Relaxed structures from a DFT study of these cases:
- an O vacancy with added N near the interface of amorphous SiO2 on amorphous InGaZnO4
- an O vacancy near the interface of amorphous SiO2 on amorphous InGaZnO4

They can include metastable forms and reference structures, such as a clean host or a free molecule. Learned potentials proposed many of the starting structures, and made any amorphous part.

A periodic cell (Ga20In20NO149Si35Zn20, charge +1), relaxed in r2SCAN:
245
Lattice="11 0 0 0 11 0 0 0 26.3236" pbc="T T T"
O 6.871 4.549 0.019
Si 9.311 10.104 0.1
O 7.616 9.987 0.176
O 4.701 10.295 0.176
O 6.702 1.904 0.425
O 9.754 0.571 0.462
O 1.553 7.484 0.544
Zn 8.817 2.161 0.632
O 4.627 3.775 0.588
Zn 0.462 5.797 0.574
Ga 6.272 0.167 0.748
O 2.131 2.528 0.742
O 2.027 10.427 0.83
In 5.422 5.815 0.944
O 9.564 6.029 1.032
O 6.686 7.472 1.177
O 10.002 9.059 1.166
Ga 0.909 8.79 1.885
Zn 3.016 3.902 1.964
In 8.675 7.589 1.953
In 1.862 1.044 2.205
O 9.047 3.238 2.209
O 1.071 4.771 2.213
O 6.072 10.831 2.522
O 4.318 5.446 2.692
Zn 4.597 9.441 2.652
O 2.67 8.508 2.843
Ga 10.675 3.672 2.884
O 10.92 7.558 3.118
O 6.019 2.901 3.185
O 0.714 10.32 3.164
O 3.496 10.977 3.311
O 0.478 2.101 3.396
O 3.189 2.571 3.428
Zn 7.87 2.526 3.524
Zn 3.662 7.037 3.698
O 8.155 8.577 3.733
Ga 5.572 4.565 3.809
Zn 0.796 5.975 3.856
Zn 7.379 10.324 3.921
In 5.026 1.259 3.998
O 7.036 5.696 3.959
O 5.116 8.276 4.217
Ga 2.24 9.896 4.153
O 8.554 0.848 4.281
O 10.302 4.646 4.486
In 10.647 0.655 4.682
In 9.943 8.246 4.85
O 2.396 6.257 4.934
Zn 6.792 7.462 4.862
Ga 2.562 2.294 5.142
O 6.094 10.926 5.306
O 1.786 0.637 5.415
O 4.782 4.686 5.459
In 8.357 5.015 5.465
O 7.284 3.187 5.591
O 2.698 9.092 5.723
O 10.702 9.874 5.808
Zn 4.959 9.349 5.935
O 4.269 1.959 5.957
O 8.57 7.057 6.008
O 1.827 3.666 6.121
Zn 10.883 3.75 6.232
O 0.152 7.071 6.171
O 10.119 1.956 6.299
Ga 3.135 5.036 6.278
In 7.931 1.304 6.386
Ga 1.88 7.586 6.41
Ga 5.586 3.541 6.759
O 6.138 7.952 6.933
In 2.016 10.598 7.249
O 9.474 4.804 7.329
O 8.241 10.454 7.257
O 2.891 6.452 7.45
O 6.672 4.889 7.63
Ga 9.952 6.697 7.564
O 4.251 10.182 7.62
Ga 4.573 1.001 7.671
O 6.173 1.881 7.698
Zn 10.087 9.9 7.673
O 3.952 4.041 7.793
Ga 7.493 8.869 7.774
O 1.53 8.748 8.177
Zn 10.462 1.79 8.28
Zn 5.756 6.515 8.288
O 2.851 1.327 8.363
O 9.164 8.208 8.448
O 0.364 0.118 8.46
O 8.545 2.188 8.487
Ga 2.552 3.138 8.555
Ga 8.026 4.01 8.584
O 0.707 3.322 8.758
O 0.268 6.247 8.875
In 2.153 7.108 9.316
Ga 6.909 1.446 9.533
O 4.279 7.449 9.518
O 6.828 9.309 9.466
Ga 10.855 4.661 9.703
In 4.762 9.592 9.692
O 5.139 0.717 9.79
O 6.784 3.308 10.001
O 9.022 4.808 9.978
Zn 1.018 9.731 9.97
O 6.639 6.513 10.228
O 3.282 3.165 10.337
In 8.525 9.203 10.682
O 2.914 10.09 10.698
O 10.32 10.236 10.724
In 3.177 1.136 10.851
Zn 5.17 3.76 10.919
O 7.909 0.808 11.001
Ga 5.085 6.913 11.133
O 1.486 8.009 11.134
Ga 8.067 5.879 11.176
O 0.739 5.043 11.284
O 10.056 2.643 11.389
Ga 10.544 0.861 11.611
Zn 2.553 4.462 11.569
O 9.163 7.275 11.626
In 8.038 2.857 11.762
N 4.326 5.339 11.812
O 1.312 1.367 11.857
O 4.845 8.533 12.013
O 5.835 2.521 12.348
In 0.245 6.884 12.384
O 7.536 4.764 12.542
O 7.594 9.327 12.57
Zn 0.087 3.783 12.735
In 2.774 8.909 12.734
O 3.686 1.108 12.949
Zn 7.928 0.245 13.018
O 9.941 0.043 13.24
O 4.514 5.374 13.298
O 6.022 0.093 13.519
Si 5.179 1.487 13.479
O 2.189 4.167 13.497
O 2.241 6.853 13.461
Zn 8.58 7.938 13.55
Ga 5.844 9.21 13.493
O 10.321 5.443 13.613
O 10.477 8.401 13.666
O 8.224 2.124 13.846
O 1.387 10.222 13.784
In 1.813 1.477 13.939
Si 2.962 5.503 14.037
In 6.255 4.022 14.12
Si 10.807 9.925 14.081
O 10.904 2.513 14.17
O 6.744 7.851 14.459
O 4.114 9.23 14.46
O 5.237 2.384 14.796
Si 9.449 2.477 14.887
Si 9.798 5.395 15.146
O 9.046 3.984 15.389
O 8.712 6.614 15.363
O 6.347 5.379 15.553
O 3.348 5.598 15.582
O 10.3 10.075 15.613
Si 7.072 6.775 15.652
O 2.261 1.882 15.835
O 0.055 5.541 16.133
Si 4.081 9.641 16.061
O 9.553 1.529 16.179
O 5.365 10.596 16.248
O 2.745 10.408 16.534
O 7.857 10.646 16.596
Si 9.434 10.982 16.639
O 4.294 8.369 17.015
Si 2.506 0.938 17.096
O 4.407 3.693 17.071
Si 3.584 5.063 17.1
O 6.733 7.378 17.106
Si 6.473 0.148 17.277
O 6.319 1.757 17.42
O 2.09 4.888 17.722
Si 0.562 5.425 17.66
Si 5.302 7.453 17.889
O 3.794 1.358 18
Si 4.96 2.478 17.965
O 4.488 6.065 18.001
O 1.251 0.995 18.106
O 9.981 10.723 18.126
O 0.503 6.929 18.265
O 10.568 4.463 18.5
O 6.33 10.529 18.766
Si 10.957 0.681 18.995
O 10.074 2.001 19.307
O 5.704 8.053 19.343
O 5.312 3.047 19.444
O 2.527 8.032 19.602
Si 1.064 7.336 19.715
Si 10.335 3.509 19.79
Si 5.777 9.579 19.937
O 3.114 4.074 20.45
O 4.24 9.895 20.352
O 0.399 10.984 20.372
O 0.075 8.373 20.464
O 1.22 5.993 20.592
O 0.658 3.462 20.709
Si 4.685 3.832 20.693
O 9.099 4.051 20.708
O 5.322 5.312 20.902
Si 3.257 8.731 20.879
Si 1.74 4.566 21.117
Si 0.565 9.685 21.299
O 6.626 9.757 21.292
O 4.009 7.571 21.735
O 2.103 9.441 21.758
O 4.902 2.981 22.049
Si 5.017 6.362 22.094
Si 8.789 3.935 22.292
O 7.494 3.014 22.549
O 6.454 6.973 22.468
O 10.729 9.88 22.644
O 1.904 4.718 22.712
Si 6.665 10.349 22.819
O 6 0.82 22.914
O 8.881 8.034 22.867
Si 6.059 2.418 23.021
O 10.123 3.396 23.029
O 8.515 5.393 23.009
O 8.244 10.588 23.135
Si 7.845 6.865 23.238
O 4.376 5.523 23.354
Si 9.386 9.49 23.406
Si 2.917 5.04 23.914
O 5.994 9.365 23.892
O 5.743 2.894 24.542
Si 10.546 3.425 24.596
O 0.715 2.336 24.838
O 2.955 3.673 24.8
O 2.377 6.325 24.762
O 7.586 6.908 24.853
O 9.702 9.463 24.985
O 2.829 9.078 25.111
O 2.972 0.909 25.173
O 10.892 4.921 25.183
Si 2.223 2.359 25.447
O 9.116 3.171 25.36
In 8.705 5.267 25.677
Si 2.758 7.565 25.737
In 6.207 8.439 25.667
Si 3.119 10.463 25.942
Si 5.927 3.22 26.111
O 4.315 7.289 26.226

A periodic cell (Ga20In20NO149Si35Zn20, charge +2, net moment 1 μB), relaxed in r2SCAN:
245
Lattice="11 0 0 0 11 0 0 0 26.3236" pbc="T T T"
Si 9.341 10.097 0.111
O 4.76 10.275 0.096
O 7.649 9.959 0.216
O 6.742 1.882 0.439
O 9.794 0.559 0.48
Zn 0.469 5.79 0.54
O 1.577 7.473 0.527
Zn 8.864 2.153 0.568
O 4.67 3.736 0.593
O 2.182 2.493 0.748
Ga 6.296 0.142 0.751
In 5.413 5.786 0.908
O 2.112 10.398 0.853
O 9.563 6.038 0.955
O 6.607 7.488 1.155
O 10.041 9.051 1.174
In 8.617 7.595 1.795
Ga 0.948 8.745 1.871
Zn 3.026 3.864 1.968
O 9.086 3.27 2.137
In 1.94 1 2.217
O 1.099 4.742 2.168
O 6.06 10.77 2.525
O 4.305 5.405 2.683
Zn 4.643 9.365 2.708
Ga 10.732 3.615 2.821
O 2.775 8.456 2.846
O 0.024 7.512 3.088
O 5.983 2.811 3.188
O 0.755 10.225 3.203
O 0.485 2.022 3.322
Zn 7.852 2.497 3.338
O 3.53 10.928 3.394
O 3.16 2.542 3.487
O 8.151 8.522 3.598
Ga 5.53 4.484 3.782
Zn 0.858 5.931 3.818
Zn 3.697 6.98 3.751
Zn 7.475 10.291 3.829
O 7.005 5.588 3.863
In 5.078 1.168 4.072
O 8.55 0.887 4.153
Ga 2.286 9.801 4.171
O 5.152 8.218 4.34
O 10.416 4.556 4.46
In 10.64 0.612 4.61
In 9.937 8.21 4.724
Zn 6.861 7.382 4.752
O 2.421 6.164 4.967
Ga 2.562 2.161 5.191
In 8.43 4.899 5.277
O 6.28 10.859 5.334
O 1.709 0.535 5.471
O 4.765 4.571 5.471
O 7.291 3.159 5.579
O 10.02 9.969 5.745
O 8.555 6.925 5.797
O 2.62 9.002 5.763
O 4.234 1.792 5.975
Zn 5.13 9.294 6.04
O 0.121 7.129 6.11
O 10.131 1.902 6.236
Zn 10.896 3.695 6.243
In 7.963 1.214 6.278
O 1.908 3.516 6.345
Ga 3.157 4.987 6.294
Ga 1.857 7.496 6.498
Ga 5.698 3.514 6.727
O 6.255 7.991 7.121
O 9.444 4.759 7.223
In 2.118 10.502 7.31
Ga 9.83 6.666 7.396
O 2.703 6.24 7.545
O 6.204 1.856 7.59
O 4.29 10.127 7.645
Ga 4.601 0.959 7.741
O 6.653 4.88 7.704
Zn 10.048 9.872 7.669
O 4.106 3.901 7.932
O 7.956 10.763 7.901
Ga 7.481 8.969 8.05
Zn 10.496 1.718 8.226
O 9.169 8.225 8.228
O 1.527 8.66 8.206
O 0.373 0.033 8.399
O 2.842 1.3 8.419
O 8.651 2.23 8.413
Ga 2.452 3.112 8.417
Zn 5.975 6.538 8.445
Ga 8.038 3.974 8.562
O 0.634 3.287 8.817
O 0.045 6.21 8.797
Ga 7.155 1.219 9.227
O 4.371 7.496 9.278
In 1.815 6.972 9.408
O 5.174 0.685 9.694
Ga 10.703 4.647 9.667
Zn 5.039 3.747 9.777
O 6.86 8.972 9.809
O 6.792 3.137 9.88
O 8.899 4.913 9.919
In 4.843 9.581 9.87
Zn 0.961 9.764 9.986
N 3.74 6.722 10.217
O 3.223 3.272 10.293
O 6.305 6.074 10.538
O 2.922 10.126 10.732
In 3.253 1.181 10.818
O 10.349 10.411 10.819
O 7.777 0.619 10.87
In 8.44 9.586 11.077
O 1.298 8.142 11.157
O 0.522 5.033 11.297
Ga 7.986 5.824 11.273
O 9.766 2.611 11.377
Zn 1.947 3.76 11.638
Ga 4.992 6.671 11.697
O 8.975 7.319 11.724
Ga 10.57 0.994 11.761
O 1.314 1.751 11.817
In 7.709 2.568 11.755
O 4.85 8.526 12.03
O 5.691 2.518 12.324
In 0.195 6.939 12.421
Zn 10.338 3.947 12.649
O 7.714 4.569 12.604
In 2.711 8.997 12.725
O 3.572 1.096 12.943
O 7.67 9.484 13.035
O 4.568 5.507 13.061
O 9.93 0.144 13.348
O 2.277 6.826 13.297
Si 5.062 1.508 13.471
O 2.374 4.096 13.476
O 5.916 0.127 13.562
Ga 5.791 9.216 13.567
O 10.248 5.575 13.687
Zn 8.582 7.876 13.651
O 10.489 8.479 13.693
O 1.384 10.351 13.707
Zn 7.894 0.234 13.909
Si 3.085 5.516 13.872
In 1.843 1.865 13.993
O 8.164 2.145 14.048
In 6.096 4.062 13.98
O 10.818 2.695 14.08
Si 10.848 10.002 14.106
O 6.511 7.597 14.265
O 4.058 9.222 14.476
O 5.055 2.444 14.76
Si 9.457 2.584 14.975
Si 9.745 5.508 15.23
O 3.409 5.607 15.448
O 8.601 6.694 15.369
O 9.085 4.072 15.519
O 6.378 5.229 15.566
Si 6.925 6.704 15.572
O 10.383 10.128 15.665
O 2.054 2.025 15.959
Si 4.027 9.694 16.06
O 9.719 1.61 16.226
O 10.998 5.767 16.176
O 5.394 10.548 16.219
O 2.725 10.547 16.44
O 7.892 10.817 16.372
Si 9.498 0.062 16.643
O 6.568 7.452 16.946
O 4.378 3.72 17.041
Si 3.568 5.094 16.991
Si 2.436 1.009 17.13
O 4.146 8.467 17.083
Si 6.499 0.177 17.204
O 6.28 1.769 17.36
O 2.069 4.934 17.599
Si 0.568 5.528 17.665
Si 5.208 7.511 17.844
Si 4.941 2.516 17.934
O 4.433 6.106 17.921
O 3.761 1.406 17.99
O 1.23 0.908 18.196
O 9.875 10.779 18.17
O 0.583 7.005 18.322
O 10.573 4.552 18.491
O 6.486 10.505 18.673
Si 10.89 0.708 19.052
O 10.055 2.075 19.285
O 5.728 8.071 19.277
O 5.35 3.082 19.401
O 2.623 8.1 19.625
Si 10.33 3.583 19.768
Si 1.18 7.376 19.763
Si 5.881 9.594 19.868
O 4.361 9.972 20.3
O 3.121 3.969 20.421
O 0.251 0.021 20.455
O 0.19 8.388 20.54
O 1.373 6.013 20.597
O 0.652 3.506 20.678
Si 4.705 3.844 20.66
O 9.111 4.131 20.71
O 5.236 5.369 20.849
Si 3.353 8.847 20.873
Si 1.787 4.545 21.099
O 6.742 9.752 21.219
Si 0.624 9.734 21.345
O 2.203 9.622 21.704
O 4.084 7.691 21.765
O 4.981 3.021 22.023
Si 5.021 6.407 22.071
Si 8.837 3.961 22.295
O 6.502 6.929 22.419
O 7.554 3.03 22.557
O 1.944 4.658 22.698
O 10.849 9.827 22.738
Si 6.762 10.354 22.747
O 6.08 0.82 22.828
O 8.918 8.032 22.866
Si 6.118 2.415 22.991
O 10.184 3.408 22.996
O 8.562 5.397 23.077
O 8.34 10.598 23.076
Si 7.865 6.879 23.238
O 4.381 5.565 23.334
Si 9.446 9.479 23.41
O 6.095 9.366 23.822
Si 2.937 5.039 23.897
O 5.781 2.835 24.53
Si 10.595 3.414 24.566
O 2.356 6.325 24.72
O 0.761 2.329 24.834
O 2.994 3.687 24.816
O 7.576 6.93 24.849
O 9.701 9.447 25
O 2.84 9.074 25.09
O 3.004 0.901 25.168
O 10.925 4.904 25.167
O 9.15 3.148 25.301
Si 2.267 2.357 25.445
In 8.72 5.245 25.594
In 6.172 8.453 25.617
Si 2.762 7.553 25.697
Si 3.16 10.451 25.921
Si 5.964 3.19 26.094
O 4.316 7.255 26.166
O 6.895 4.533 26.307

A periodic cell (Ga20In20NO149Si35Zn20, charge +2, net moment 1 μB), relaxed in r2SCAN:
245
Lattice="11 0 0 0 11 0 0 0 26.3236" pbc="T T T"
O 6.903 4.535 0.002
Si 9.351 10.069 0.123
O 4.775 10.276 0.053
O 7.659 9.964 0.224
O 9.839 0.52 0.509
O 6.769 1.879 0.46
Zn 8.909 2.111 0.482
O 1.567 7.465 0.526
O 4.686 3.717 0.613
Zn 0.466 5.778 0.551
O 2.162 2.491 0.741
Ga 6.291 0.136 0.75
O 2.136 10.394 0.838
In 5.405 5.787 0.919
O 9.56 6.013 0.966
O 6.611 7.478 1.141
O 10.033 9.006 1.175
In 8.606 7.561 1.817
Ga 0.919 8.701 1.891
Zn 3.024 3.853 1.968
O 9.139 3.224 2.063
In 1.904 0.977 2.186
O 1.099 4.732 2.185
O 6.003 10.776 2.517
O 4.285 5.402 2.689
Zn 4.581 9.368 2.717
Ga 10.74 3.597 2.824
O 2.707 8.436 2.872
O 10.982 7.472 3.101
Zn 7.846 2.44 3.167
O 6.006 2.806 3.238
O 0.704 10.219 3.168
O 0.521 2.028 3.392
O 3.47 10.917 3.398
O 3.168 2.525 3.471
O 8.127 8.531 3.592
Ga 5.536 4.489 3.776
O 7 5.611 3.804
Zn 0.828 5.907 3.849
Zn 3.649 6.968 3.778
Zn 7.422 10.289 3.818
O 8.486 0.903 4.124
In 5.006 1.186 4.075
Ga 2.214 9.808 4.186
O 5.11 8.22 4.315
O 10.362 4.537 4.449
In 10.562 0.583 4.587
Zn 6.831 7.405 4.736
In 9.912 8.172 4.743
O 2.373 6.124 5.006
Ga 2.436 2.108 5.121
In 8.395 4.92 5.236
O 6.227 10.886 5.311
O 1.608 0.475 5.472
O 4.781 4.569 5.45
O 9.966 9.94 5.716
O 7.239 3.249 5.751
O 8.528 6.929 5.792
O 2.6 8.995 5.757
O 4.072 1.688 5.967
Zn 5.067 9.352 6.007
O 10.042 1.844 6.225
O 1.763 3.494 6.246
Zn 10.764 3.638 6.25
O 0.157 7.144 6.152
In 7.865 1.226 6.277
Ga 3.143 4.918 6.254
Ga 1.907 7.497 6.582
Ga 5.619 3.541 6.807
O 6.128 7.993 7.054
O 9.367 4.791 7.229
In 2.035 10.446 7.325
O 3.202 6.407 7.446
Ga 9.913 6.644 7.458
O 6.076 1.835 7.601
Zn 9.848 9.887 7.635
O 3.859 3.827 7.736
O 4.213 10.117 7.662
Ga 4.477 0.958 7.753
O 7.884 10.652 7.837
O 6.352 4.896 7.968
Zn 5.186 6.621 8.062
Ga 7.398 8.828 8.078
Zn 10.368 1.609 8.231
Ga 2.255 3.042 8.227
O 8.535 2.207 8.339
O 9.137 8.145 8.268
O 1.684 8.546 8.273
O 0.277 10.918 8.38
O 2.736 1.284 8.508
Ga 7.99 4.005 8.536
O 0.473 3.208 8.714
O 0.382 6.086 8.657
Ga 7.027 1.252 9.224
In 2.236 6.79 9.475
Ga 10.729 4.666 9.602
O 5.082 0.661 9.722
O 8.923 5.008 9.815
O 4.279 7.376 9.806
O 6.782 8.931 9.821
O 6.824 3.129 9.905
Zn 5.416 4.391 9.891
In 4.726 9.517 9.86
Zn 0.939 9.572 9.969
N 3.494 4.753 10.143
O 2.851 3.512 10.222
O 7.741 0.576 10.793
In 3.24 1.184 10.809
O 6.35 5.977 10.752
O 2.845 10.134 10.784
O 10.373 10.314 10.852
In 8.404 9.564 11.042
O 1.436 7.964 11.092
O 9.78 2.534 11.338
O 0.331 5.017 11.317
Ga 8.083 5.833 11.274
Ga 4.993 6.859 11.544
Ga 10.598 0.936 11.734
In 7.736 2.477 11.741
O 9 7.36 11.728
O 1.336 1.725 11.796
Zn 1.634 3.707 11.775
O 4.845 8.633 12.089
O 5.738 2.594 12.329
In 0.218 6.939 12.407
O 7.943 4.503 12.579
Zn 10.058 3.993 12.654
In 2.725 9.013 12.759
O 3.6 1.196 12.929
O 4.548 5.666 12.948
O 7.688 9.544 13.029
O 9.975 0.172 13.359
O 2.249 6.885 13.365
Si 5.089 1.591 13.484
O 2.425 4.136 13.453
O 5.937 0.207 13.591
Ga 5.81 9.29 13.605
O 10.281 5.628 13.718
Zn 8.618 7.941 13.665
O 10.536 8.511 13.663
O 1.423 10.389 13.735
Si 3.114 5.573 13.835
In 6.101 4.17 13.868
Zn 7.93 0.255 13.956
In 1.862 1.887 14.018
O 10.845 2.755 14.04
O 8.216 2.155 14.062
Si 10.883 10.024 14.109
O 6.571 7.702 14.32
O 4.079 9.277 14.512
O 5.078 2.562 14.742
Si 9.511 2.613 14.976
Si 9.784 5.548 15.252
O 3.491 5.612 15.409
O 8.642 6.737 15.396
O 9.141 4.097 15.536
O 6.422 5.278 15.48
Si 6.97 6.751 15.581
O 10.401 10.124 15.665
O 2.079 2.049 15.981
Si 4.06 9.733 16.093
O 9.799 1.625 16.215
O 0.035 5.816 16.194
O 5.429 10.591 16.237
O 7.932 10.859 16.377
O 2.756 10.577 16.489
Si 9.544 0.085 16.642
O 4.438 3.752 17.048
Si 3.614 5.115 16.961
O 6.609 7.435 16.985
O 4.198 8.505 17.11
Si 6.541 0.207 17.221
Si 2.469 1.045 17.163
O 6.325 1.798 17.384
O 2.112 4.947 17.563
Si 0.618 5.549 17.668
Si 4.986 2.551 17.949
O 4.448 6.132 17.915
Si 5.241 7.525 17.864
O 3.799 1.45 18.009
O 1.27 0.95 18.236
O 9.92 10.8 18.169
O 0.645 7.017 18.342
O 10.621 4.569 18.49
O 6.529 10.517 18.682
Si 10.917 0.732 19.067
O 10.072 2.094 19.289
O 5.758 8.084 19.301
O 5.396 3.113 19.418
O 2.67 8.128 19.646
Si 10.353 3.604 19.762
Si 1.234 7.389 19.783
Si 5.921 9.609 19.88
O 4.406 9.999 20.321
O 3.139 3.945 20.424
O 0.257 0.034 20.47
O 1.437 6.026 20.613
O 0.237 8.395 20.561
O 0.668 3.525 20.681
Si 4.724 3.859 20.672
O 9.127 4.156 20.693
O 5.22 5.396 20.859
Si 3.389 8.882 20.894
Si 1.817 4.544 21.103
O 6.789 9.767 21.226
Si 0.652 9.751 21.358
O 2.235 9.666 21.712
O 4.104 7.726 21.799
O 5.007 3.043 22.04
Si 5.03 6.43 22.087
Si 8.855 3.981 22.279
O 6.519 6.938 22.419
O 7.579 3.044 22.552
O 1.973 4.646 22.704
O 6.109 0.832 22.829
O 10.878 9.832 22.754
Si 6.796 10.367 22.753
O 8.934 8.046 22.861
Si 6.147 2.426 22.996
O 10.21 3.433 22.969
O 8.581 5.412 23.067
O 8.372 10.616 23.091
Si 7.883 6.892 23.235
O 4.398 5.584 23.353
Si 9.47 9.486 23.417
O 6.128 9.373 23.822
Si 2.955 5.043 23.905
O 5.815 2.833 24.543
Si 10.609 3.429 24.539
O 2.356 6.325 24.721
O 0.77 2.34 24.813
O 3.011 3.695 24.831
O 7.593 6.933 24.846
O 9.714 9.437 25.008
O 2.839 9.069 25.079
O 3.008 0.907 25.154
O 10.927 4.908 25.167
O 9.152 3.148 25.253
Si 2.271 2.361 25.438
In 8.722 5.244 25.592
In 6.179 8.451 25.614
Si 2.756 7.553 25.7
Si 3.17 10.451 25.9
Si 5.984 3.187 26.108
O 4.308 7.258 26.177

A periodic cell (Ga20In20NO149Si35Zn20, charge +4, net moment 1 μB), relaxed in r2SCAN:
245
Lattice="11 0 0 0 11 0 0 0 26.3236" pbc="T T T"
Si 9.326 10.087 0.092
O 4.768 10.234 0.104
O 7.646 9.941 0.212
O 6.762 1.859 0.44
O 9.77 0.552 0.518
O 1.586 7.44 0.526
Zn 8.848 2.152 0.616
O 4.699 3.707 0.601
Zn 0.474 5.772 0.558
Ga 6.292 0.121 0.762
O 2.201 2.47 0.751
In 5.425 5.756 0.894
O 9.556 6 0.931
O 2.109 10.362 0.859
O 6.6 7.469 1.142
O 10.05 9.043 1.139
In 8.612 7.588 1.74
Ga 0.982 8.723 1.864
Zn 3.034 3.841 1.968
In 1.942 0.977 2.219
O 9.074 3.231 2.193
O 1.093 4.712 2.174
O 6.063 10.743 2.537
O 4.304 5.379 2.678
Zn 4.654 9.335 2.715
Ga 10.747 3.58 2.845
O 2.802 8.423 2.855
O 0.041 7.479 3.062
O 5.971 2.764 3.21
O 0.757 10.182 3.217
O 0.448 1.96 3.304
Zn 7.835 2.459 3.405
O 3.527 10.911 3.384
O 3.13 2.534 3.501
O 8.164 8.511 3.553
Ga 5.519 4.446 3.776
O 7.014 5.531 3.809
Zn 0.868 5.904 3.826
Zn 3.72 6.946 3.761
Zn 7.468 10.267 3.847
In 5.066 1.127 4.097
O 8.552 0.85 4.196
Ga 2.301 9.773 4.167
O 5.172 8.188 4.373
O 10.442 4.514 4.48
In 10.643 0.569 4.65
Zn 6.879 7.336 4.645
In 9.937 8.191 4.684
O 2.436 6.144 4.996
Ga 2.556 2.162 5.209
In 8.447 4.872 5.229
O 6.28 10.829 5.362
O 1.699 0.535 5.488
O 4.777 4.57 5.478
O 7.302 3.147 5.589
O 8.533 6.9 5.755
O 2.649 8.998 5.766
O 10.048 9.908 5.787
O 4.215 1.747 5.983
O 0.105 7.092 6.077
Zn 5.193 9.245 6.098
In 7.95 1.188 6.323
O 10.112 1.86 6.275
Zn 10.881 3.654 6.291
O 1.904 3.522 6.371
Ga 3.188 4.988 6.36
Ga 1.854 7.471 6.423
Ga 5.721 3.548 6.74
O 9.399 4.724 7.207
O 6.28 8.024 7.281
In 2.171 10.513 7.307
Ga 9.796 6.607 7.356
O 6.185 1.921 7.617
O 2.751 6.325 7.57
Zn 10.42 9.546 7.647
Ga 4.626 0.959 7.743
O 4.307 10.111 7.7
O 6.638 4.884 7.782
O 4.068 3.929 7.919
O 7.81 10.829 7.978
O 1.388 8.661 8.102
Ga 7.555 9.025 8.125
O 9.194 8.176 8.227
Zn 10.457 1.626 8.255
O 0.419 0.005 8.438
O 2.864 1.298 8.43
Ga 2.422 3.099 8.397
O 8.652 2.228 8.481
Ga 8.036 3.963 8.594
Zn 6.128 6.566 8.551
O 0.059 6.121 8.717
O 0.605 3.233 8.819
Ga 7.145 1.216 9.273
In 1.746 7.018 9.347
O 4.389 7.431 9.415
O 5.181 0.721 9.724
Ga 10.698 4.605 9.667
Zn 5.019 3.725 9.765
O 6.781 3.159 9.927
O 8.901 4.949 9.921
O 6.898 8.985 9.896
In 4.898 9.633 9.916
Zn 0.966 9.85 10.053
N 3.782 6.679 10.225
O 3.206 3.273 10.272
O 6.348 6.228 10.699
O 2.921 10.124 10.716
In 3.208 1.19 10.784
O 7.759 0.642 10.948
O 10.336 10.452 10.857
O 1.308 8.137 11.081
In 8.436 9.637 11.189
O 0.531 5.058 11.274
Ga 8.053 5.841 11.314
O 9.761 2.662 11.39
Zn 1.962 3.784 11.618
O 9.041 7.358 11.741
Ga 10.546 1.041 11.793
O 1.297 1.777 11.817
In 7.711 2.599 11.794
O 4.828 8.579 12.025
Ga 5.377 6.776 12.177
O 5.679 2.539 12.362
In 0.234 6.944 12.402
O 7.7 4.598 12.642
Zn 10.385 3.974 12.67
In 2.711 9.022 12.723
O 3.549 1.057 12.897
O 4.507 5.406 13.023
O 7.661 9.448 13.205
O 2.28 6.856 13.269
O 9.894 0.149 13.36
Si 5.015 1.488 13.45
O 5.928 0.152 13.526
O 2.285 4.116 13.473
Ga 5.763 9.283 13.569
O 10.263 5.609 13.694
Zn 8.723 7.913 13.656
O 10.59 8.511 13.692
O 1.392 10.42 13.685
Si 3.047 5.515 13.846
O 6.293 7.353 13.908
In 1.84 1.881 13.983
In 6.064 3.975 14.007
Zn 7.879 0.245 14.061
O 8.121 2.174 14.085
O 10.787 2.692 14.081
Si 10.868 10.049 14.114
O 4.068 9.237 14.482
O 4.933 2.394 14.759
Si 9.434 2.618 14.99
Si 9.685 5.554 15.212
O 8.469 6.715 15.217
O 3.38 5.637 15.413
Si 6.786 6.663 15.364
O 9.058 4.11 15.514
O 6.328 5.178 15.557
O 10.393 10.164 15.669
O 2.03 2.133 15.952
Si 3.995 9.766 16.055
O 9.714 1.65 16.241
O 10.859 5.893 16.222
O 5.396 10.569 16.203
O 2.703 10.665 16.338
O 7.889 10.871 16.327
Si 9.503 0.098 16.648
O 6.358 7.602 16.586
O 4.33 3.761 17.037
Si 3.521 5.137 16.962
Si 2.41 1.085 17.109
O 4.016 8.577 17.125
Si 6.493 0.231 17.183
O 6.25 1.822 17.307
O 2.013 5.005 17.545
Si 0.506 5.582 17.675
Si 5.154 7.588 17.717
O 4.422 6.168 17.834
Si 4.918 2.559 17.919
O 3.737 1.446 17.973
O 1.188 0.954 18.147
O 9.852 10.8 18.175
O 0.539 7.033 18.371
O 10.552 4.561 18.493
O 6.514 10.578 18.653
Si 10.875 0.733 19.052
O 5.827 8.103 19.1
O 10.03 2.088 19.296
O 5.346 3.102 19.384
O 2.627 8.06 19.647
Si 10.32 3.596 19.775
Si 1.167 7.375 19.805
Si 5.915 9.591 19.795
O 4.386 9.931 20.216
O 0.297 0.042 20.431
O 3.118 3.998 20.4
Si 4.701 3.859 20.648
O 1.337 6.011 20.64
O 0.205 8.411 20.58
O 0.649 3.499 20.674
O 9.114 4.15 20.733
O 5.245 5.378 20.837
Si 3.379 8.841 20.855
Si 1.781 4.538 21.103
O 6.749 9.711 21.17
Si 0.666 9.767 21.345
O 2.249 9.65 21.688
O 4.136 7.71 21.756
O 4.975 3.03 22.011
Si 5.045 6.409 22.066
Si 8.835 3.959 22.31
O 6.536 6.908 22.417
O 7.544 3.046 22.582
O 6.085 0.807 22.749
O 1.957 4.61 22.706
O 10.881 9.879 22.735
Si 6.771 10.342 22.688
O 8.96 8.034 22.857
Si 6.107 2.397 22.966
O 10.17 3.369 23.014
O 8.35 10.598 23.008
O 8.593 5.393 23.127
Si 7.896 6.894 23.237
O 4.39 5.569 23.326
Si 9.469 9.501 23.371
O 6.126 9.367 23.794
Si 2.958 5.013 23.89
O 5.768 2.763 24.523
Si 10.636 3.373 24.56
O 2.349 6.286 24.72
O 0.804 2.302 24.824
O 3.028 3.667 24.822
O 7.603 6.962 24.85
O 9.7 9.504 24.968
O 2.845 9.043 25.091
O 3.029 0.87 25.184
O 10.937 4.881 25.156
Si 2.308 2.333 25.448
O 9.225 3.128 25.374
In 8.715 5.242 25.543
In 6.151 8.443 25.593
Si 2.767 7.518 25.687
Si 3.165 10.416 25.927
Si 5.973 3.156 26.073
O 4.324 7.219 26.145
O 6.906 4.505 26.252
